Relaxed point defects in Ag2Cu2As4TlNa7 (Cm)

Each is one defect in a periodic cell, named by the atoms that it adds and removes. Nearby atoms may have rearranged, and its site needn't be the most stable one. Unless it was free, the lattice is the bulk crystal's, which may come from another functional.

One Ag vacancy (Ag7As16Cu8Na28Tl4), relaxed in r2SCAN+rVV10:
63
Lattice="2.2776 0 -10.9176 -1.1388 -10.7749 5.4588 -14.1883 -21.5498 10.9875" pbc="T T T"
Cu 1.151 -4.13 -5.548
Na -1.891 -8.073 -4.431
As -3.384 -10.771 -4.166
Na -0.389 -10.749 -2.986
Tl -0.465 -5.363 -2.984
Na -4.413 -13.372 -2.514
As -1.377 -13.593 -1.462
As -1.377 -7.988 -1.474
Na -2.814 -10.777 -1.092
Na -2.91 -16.205 -0.835
Cu -5.949 -20.278 -0.082
Cu -5.943 -12.047 -0.056
Cu 0.006 -6.653 -0.114
Cu 0 -4.095 -0.097
Ag -5.924 -17.586 0.117
Ag -5.904 -14.739 0.133
Na -9.02 -18.869 1.044
Na -3.022 -13.452 1.052
Na -2.999 -8.103 1.087
As -4.483 -10.773 1.295
As -10.586 -21.439 1.664
As -4.634 -16.176 1.737
Tl -7.667 -21.569 2.506
Tl -1.646 -5.477 2.513
Na -7.53 -16.172 2.589
Na -1.536 -10.732 2.637
Na -11.515 -24.287 2.942
Na -5.554 -18.974 2.943
Na -5.533 -13.381 2.959
As -8.48 -18.962 4.04
As -2.508 -13.512 4.023
As -8.464 -24.166 4.05
As -2.412 -8.064 4.091
Na -9.954 -26.931 4.393
Na -3.963 -10.751 4.379
Na -10.084 -21.558 4.596
Na -4.049 -16.164 4.631
Cu -13.009 -28.235 5.447
Cu -7.087 -20.288 5.401
Cu -7.101 -12.039 5.389
Ag -13.031 -22.98 5.601
Ag -7.051 -17.599 5.571
Ag -7.08 -14.738 5.564
Na -10.13 -24.249 6.533
Na -10.16 -18.854 6.52
Na -4.162 -13.478 6.511
As -11.578 -26.937 6.795
As -11.739 -21.553 7.2
As -5.779 -16.147 7.165
Tl -8.707 -21.543 7.926
Na -8.662 -16.166 8.044
Na -12.678 -29.59 8.286
Na -12.632 -24.306 8.448
Na -6.621 -18.921 8.424
As -9.628 -24.146 9.492
As -9.601 -18.938 9.473
Na -11.113 -26.957 9.852
Na -11.163 -21.543 10.105
Ag -14.161 -30.901 11.055
Ag -14.114 -22.9 11.056
Na -11.298 -24.222 11.996
As -12.767 -26.931 12.256
Na -13.779 -29.598 13.964
